Relaxed surfaces of Na3N12Ti8 (P-3m1)

Miller indices refer to the conventional cell with roughly a = 6.0 Å, c = 8.1 Å. A slab's termination, or an adsorbate's site, needn't be the most stable one. Unless it was free, the lattice is the bulk crystal's, which may come from another functional.

A (0001) slab (48 N, 12 Na and 32 Ti atoms), relaxed in r2SCAN:
92
Lattice="6.0412 0 0 0 10.4637 0 0 0 30.9849" pbc="T T F"
Na 1.571 2.403 7.647
Na 5.857 5.235 7.661
Na 1.651 8.023 7.655
N 0.021 1.749 9.227
N 3.01 1.748 9.237
N 1.484 4.343 9.155
N 4.526 4.37 9.233
N 0.02 6.973 9.169
N 3.012 6.982 9.221
N 1.514 9.592 9.25
N 4.53 9.585 9.246
Ti 1.509 0.845 10.146
Ti 4.533 0.875 10.059
Ti 3.03 3.492 10.096
Ti 1.518 6.092 10.113
Ti 4.505 6.122 10.114
Ti 6.026 8.731 10.11
Ti 6.026 3.467 10.153
Ti 3.046 8.74 10.157
N 4.532 2.626 11.439
N 0.006 5.231 11.448
N 3.015 5.237 11.446
N 4.531 7.844 11.444
N 1.502 2.627 11.459
N 1.511 7.835 11.461
N 0.003 10.459 11.467
N 3.022 10.458 11.456
Ti 3.022 1.747 12.742
Ti 0.004 6.972 12.743
Ti 0.004 1.731 12.795
Ti 1.517 4.361 12.793
Ti 4.524 4.368 12.795
Ti 3.013 6.965 12.8
Ti 1.498 9.592 12.803
Ti 4.543 9.603 12.798
N 1.525 0.882 13.681
N 4.517 0.882 13.677
N 3.022 3.474 13.677
N 6.04 3.489 13.721
N 1.497 6.109 13.685
N 4.543 6.109 13.678
N 3.022 8.718 13.722
N 6.04 8.702 13.683
Na 3.02 0.001 15.493
Na 1.512 2.617 15.493
Na 4.532 2.615 15.492
Na 0 5.231 15.492
Na 1.509 7.849 15.496
Na 4.53 7.846 15.489
N 3.019 1.742 17.264
N 0.002 1.758 17.308
N 1.496 4.35 17.308
N 4.545 4.35 17.304
N 0.002 6.977 17.263
N 3.019 6.993 17.302
N 1.522 9.587 17.307
N 4.518 9.586 17.3
Ti 1.503 0.864 18.19
Ti 4.538 0.871 18.192
Ti 0.001 3.485 18.243
Ti 3.025 3.5 18.19
Ti 1.522 6.092 18.187
Ti 4.519 6.104 18.182
Ti 3.025 8.723 18.242
Ti 6.034 8.73 18.185
N 3.026 0.001 19.536
N 1.512 2.606 19.546
N 4.522 2.605 19.526
N 0.002 5.238 19.529
N 3.024 5.236 19.518
N 1.511 7.851 19.541
N 4.532 7.86 19.524
N 6.036 10.459 19.539
Ti 3.005 1.764 20.832
Ti 4.53 4.387 20.839
Ti 0.026 6.955 20.828
Ti 0.009 1.739 20.889
Ti 1.512 4.357 20.926
Ti 3.005 6.965 20.875
Ti 1.484 9.573 20.87
Ti 4.539 9.603 20.872
N 6.03 3.484 21.748
N 1.509 6.111 21.739
N 4.534 6.104 21.735
N 1.505 0.862 21.752
N 4.505 0.889 21.829
N 3.041 3.483 21.758
N 3.041 8.722 21.816
N 6.032 8.713 21.764
Na 4.592 2.828 23.338
Na 4.671 7.672 23.33
Na 2.836 10.46 23.324

A (0001) slab (24 N, 6 Na and 16 Ti atoms), relaxed in r2SCAN with the first 19 atoms held:
46
Lattice="6.0412 0 0 -3.0206 5.2318 0 0 0 29.2116" pbc="T T F"
N 0 0 11.451
N 3.021 0 11.451
N -1.51 2.616 11.451
N 1.51 2.616 11.451
Ti 3.021 1.744 12.74
Ti 0 1.733 12.797
Ti -1.52 4.366 12.797
Ti 1.52 4.366 12.797
N 1.523 0.879 13.679
N 4.518 0.879 13.679
N 0 3.488 13.719
N 3.021 3.473 13.679
Na 3.021 0 15.492
Na -1.51 2.616 15.492
Na 1.51 2.616 15.492
N 3.021 1.744 17.266
N 0 1.759 17.306
N -1.498 4.352 17.306
N 1.498 4.352 17.306
Na -1.503 2.62 7.633
Na 1.503 2.62 7.633
Na 0 5.223 7.633
N 3.021 1.744 9.158
N 0 1.754 9.202
N -1.501 4.355 9.202
N 1.501 4.355 9.202
Ti 1.492 0.862 10.14
Ti 4.549 0.862 10.14
Ti 3.021 3.508 10.14
Ti 0 3.488 10.22
Ti 1.501 0.867 18.211
Ti 4.54 0.867 18.211
Ti 3.021 3.499 18.211
Ti 0 3.488 18.259
N 0 0 19.489
N 3.021 0.004 19.505
N 1.513 2.614 19.505
N 4.528 2.614 19.505
Ti 0 1.746 20.902
Ti 3.021 1.744 20.887
Ti -1.508 4.359 20.902
Ti 1.508 4.359 20.902
N 1.512 0.873 21.698
N 4.529 0.873 21.698
N 0 3.488 21.701
N 3.021 3.486 21.698

A (01-11) slab (36 N, 9 Na and 24 Ti atoms), relaxed in r2SCAN with the first 23 atoms held:
69
Lattice="6.0412 0 0 -3.0206 9.628 0 0 0 26.313" pbc="T T F"
N -1.498 4.843 11.802
N 1.498 4.843 11.802
Na 0 2.843 12.049
Ti 3.021 6.047 12.039
Ti 0 6.101 12.017
N -1.51 7.657 12.049
N 1.51 7.657 12.049
Ti 3.021 9.212 12.081
Ti 0 9.267 12.059
N 1.498 0.843 12.296
N 4.544 0.843 12.296
N 3.021 6.227 14.014
N 0 6.253 13.979
Ti 1.52 1.051 14.241
Ti 4.521 1.051 14.241
Na 1.51 4.264 14.245
Na 4.531 4.264 14.245
Ti -1.5 7.478 14.249
Ti 1.5 7.478 14.249
N 0 9.078 14.245
N 3.021 9.078 14.245
N 0 2.302 14.477
N 3.021 2.276 14.511
N 4.583 3.59 6.696
Na -0.473 9.494 7.197
N 1.58 2.091 7.309
N -1.471 4.84 7.4
Ti 0.216 3.32 7.646
Ti 2.884 3.375 7.621
N 1.523 4.811 7.633
Ti -0.011 6.316 7.898
Ti 2.996 6.365 7.881
N -1.513 7.531 7.913
N 1.483 7.542 7.864
N 3.049 3.362 9.545
N 0.01 3.331 9.59
Na 1.528 1.401 9.814
N -0.004 6.187 9.814
N 3.017 6.192 9.808
Na 4.493 1.409 9.938
Ti 1.54 4.585 9.94
Ti 4.54 4.567 9.926
Ti -1.527 7.878 9.873
Ti 1.505 7.904 9.852
N -0.01 9.09 10.04
N 3.013 9.071 10.073
N -1.526 7.661 16.203
N 1.526 7.66 16.203
Ti 3.021 2.526 16.423
Ti 0 2.585 16.435
Ti 0 8.827 16.449
Ti 3.021 8.874 16.429
N 1.514 0.879 16.464
N 4.528 0.879 16.464
Na 3.02 5.711 16.474
N 1.529 3.751 16.658
N 4.512 3.751 16.659
Ti 1.512 0.819 18.375
Ti 4.531 0.819 18.375
N 0 9.124 18.398
N 3.02 9.149 18.407
N 0 2.254 18.543
N 3.02 2.258 18.613
Ti 1.531 3.925 18.61
Ti 4.509 3.925 18.61
N 3.02 5.1 18.837
Na -1.475 7.056 18.794
Na 1.474 7.056 18.795
N 0 4.96 19.054

A (01-12) slab (48 N, 12 Na and 32 Ti atoms), relaxed in r2SCAN with the first 35 atoms held:
92
Lattice="6.0412 0 0 0 13.2218 0 0 0 27.6536" pbc="T T F"
Na 1.51 6.211 11.519
Na 4.531 6.211 11.519
N 1.51 12.822 11.519
N 4.531 12.822 11.519
Ti 0 11.3 12.044
Ti 3.021 11.344 12.006
N 1.523 10.085 12.221
N 4.518 10.085 12.221
N 0 4.437 12.39
N 3.021 4.424 12.431
Ti 1.52 3.178 12.583
Ti 4.521 3.178 12.583
N 0 1.67 13.118
N 3.021 1.67 13.118
Na 3.021 8.281 13.118
Ti 1.52 0.162 13.654
Ti 4.521 0.162 13.654
N 0 12.125 13.847
N 3.021 12.138 13.806
N 1.523 6.476 14.016
N 4.518 6.476 14.016
Ti 3.021 5.218 14.231
Ti 0 5.262 14.193
N 1.51 3.74 14.718
N 4.531 3.74 14.718
Na 1.51 10.351 14.718
Na 4.531 10.351 14.718
Ti 3.021 2.219 15.243
Ti 0 2.263 15.204
N 1.498 1.004 15.419
N 4.544 1.004 15.419
N 0 8.564 15.629
N 3.021 8.577 15.588
Ti 1.5 7.319 15.781
Ti 4.541 7.319 15.781
N 1.513 11.323 7.666
N 4.528 11.323 7.666
Ti 0 10.178 8.045
Ti 3.021 10.178 8.037
N 1.471 8.63 8.324
N 4.57 8.63 8.324
Na 1.578 1.996 8.445
Na 4.463 1.996 8.445
N 3.021 5.1 8.554
Ti 0 7.306 8.804
N 1.83 5.734 8.882
N 4.211 5.734 8.882
Ti 3.021 7.344 8.898
N 0 0.323 9.165
N 3.021 0.312 9.181
Ti 1.508 12.317 9.336
Ti 4.533 12.317 9.336
N 0 10.698 9.912
N 3.021 10.692 9.893
Na 0 4.212 9.977
Ti 1.499 9.244 10.523
Ti 4.543 9.244 10.523
N 0 7.851 10.552
N 3.021 7.937 10.671
N 1.497 2.349 10.796
N 4.544 2.349 10.796
Ti 3.021 1.126 11.046
Ti 0 1.097 11.059
Na 0 12.453 16.276
N 0 5.827 16.371
N 3.021 5.841 16.355
Ti 1.474 4.254 16.853
Ti 4.567 4.254 16.853
N 0 3.038 17.059
N 3.021 3.038 17.091
N 1.514 10.677 17.161
N 4.528 10.677 17.161
Ti 0 9.469 17.312
Ti 3.021 9.462 17.318
Na 1.542 1.157 17.886
Na 4.5 1.157 17.886
N 1.523 7.929 17.975
N 4.518 7.929 17.975
Ti 3.021 6.321 18.211
N 1.55 5.173 18.649
N 4.491 5.173 18.649
Ti 0 6.314 18.56
N 0 12.674 18.758
Ti 1.515 11.558 18.914
Ti 4.527 11.558 18.914
N 3.021 12.673 18.938
N 0 9.954 19.446
Na 3.021 3.651 19.618
N 3.021 9.829 19.636
Ti 1.395 8.638 19.736
Ti 4.646 8.638 19.736
N 0 7.42 20.274

A (02-21) slab (60 N, 15 Na and 40 Ti atoms), relaxed in r2SCAN with the first 42 atoms held:
115
Lattice="6.0412 0 0 -3.0206 16.9905 0 0 0 27.0069" pbc="T T F"
Ti 0 7.814 11.569
Ti 3.021 7.756 11.576
Ti -1.5 16.304 11.553
Ti 1.5 16.304 11.553
N 3.021 0.427 12.13
N 0 0.461 12.104
N -1.523 8.916 12.109
N 1.523 8.916 12.109
Na 1.51 2.417 12.388
Na 4.531 2.417 12.388
Na 3.021 10.912 12.388
N 0 4.406 12.645
N 3.021 4.372 12.671
N -1.523 12.908 12.666
N 1.523 12.908 12.666
Ti 1.5 5.52 13.222
Ti 4.541 5.52 13.222
Ti 0 14.01 13.206
Ti 3.021 14.068 13.199
N 0 7.067 13.632
N 3.021 7.067 13.632
N -1.51 15.562 13.632
N 1.51 15.562 13.632
Ti -1.5 8.614 14.042
Ti 1.5 8.614 14.042
Ti 0 0.124 14.058
Ti 3.021 0.066 14.065
N 1.523 1.226 14.598
N 4.518 1.226 14.598
N 0 9.728 14.619
N 3.021 9.762 14.593
Na 3.021 3.222 14.876
Na -1.51 11.717 14.876
Na 1.51 11.717 14.876
N 3.021 13.707 15.134
N 1.523 5.218 15.155
N 4.518 5.218 15.155
N 0 13.673 15.16
Ti 0 6.32 15.695
Ti 3.021 6.378 15.688
Ti -1.52 14.821 15.711
Ti 1.52 14.821 15.711
Na 0 9.865 6.752
Na 4.443 1.059 7.648
N 3.021 2.928 7.594
N -1.492 11.402 7.623
N 1.492 11.402 7.622
Na 1.602 1.059 7.657
N 0 2.768 7.777
Ti 3.021 12.305 8.229
Ti 1.503 3.847 8.276
Ti 4.539 3.847 8.276
Ti 0 12.392 8.253
N 0 5.448 8.69
N -1.504 13.941 8.728
N 1.504 13.941 8.729
N 3.021 5.444 8.761
Ti 1.518 6.762 9.296
Ti 4.525 6.762 9.296
Ti 0 15.241 9.308
Ti 3.021 15.203 9.301
N 3.021 8.025 9.625
N 0 8.051 9.601
N -1.521 16.528 9.578
N 1.521 16.528 9.576
Na -1.503 9.988 9.749
Na 1.503 9.988 9.749
Na -0.002 1.555 9.94
N 1.495 3.499 10.206
N 4.546 3.5 10.206
N 3.021 11.943 10.196
N 0 11.976 10.171
Ti 0 4.626 10.731
Ti 3.021 4.577 10.709
Ti -1.502 13.05 10.739
Ti 1.502 13.05 10.739
N 1.504 6.228 11.135
N 4.537 6.228 11.136
N 0 14.731 11.14
N 3.021 14.727 11.134
N 1.518 7.896 16.183
N 4.525 7.897 16.182
N 0.006 16.414 16.17
N 3.019 16.41 16.175
Ti 1.494 1.033 16.485
Ti 4.54 1.033 16.491
Ti 0.001 9.475 16.507
Ti 3.022 9.538 16.52
N 3.031 2.125 17.135
N -1.501 10.561 17.146
N 1.503 10.561 17.145
N -0.011 2.09 17.193
Na 4.585 4.117 17.388
Na 1.503 4.118 17.687
N 0 6.07 17.695
N 3.025 6.084 17.664
N -1.494 14.618 17.684
N 1.501 14.624 17.651
Na 0.001 12.649 17.786
Ti 1.509 7.266 18.004
Ti 4.535 7.264 18.004
Ti 3.026 15.747 18.007
Ti 0 15.795 17.997
N 1.52 0.177 18.618
N 0.002 8.65 18.62
N 4.531 0.07 18.875
N 3.021 8.551 18.851
Ti 2.85 1.591 19.029
Ti -1.335 10.081 19.031
Ti 1.338 10.082 19.031
Ti 0.187 1.567 19.06
N 1.522 2.653 19.679
N 0.001 11.128 19.688
N 4.526 1.062 19.875
N 3.022 9.525 19.862
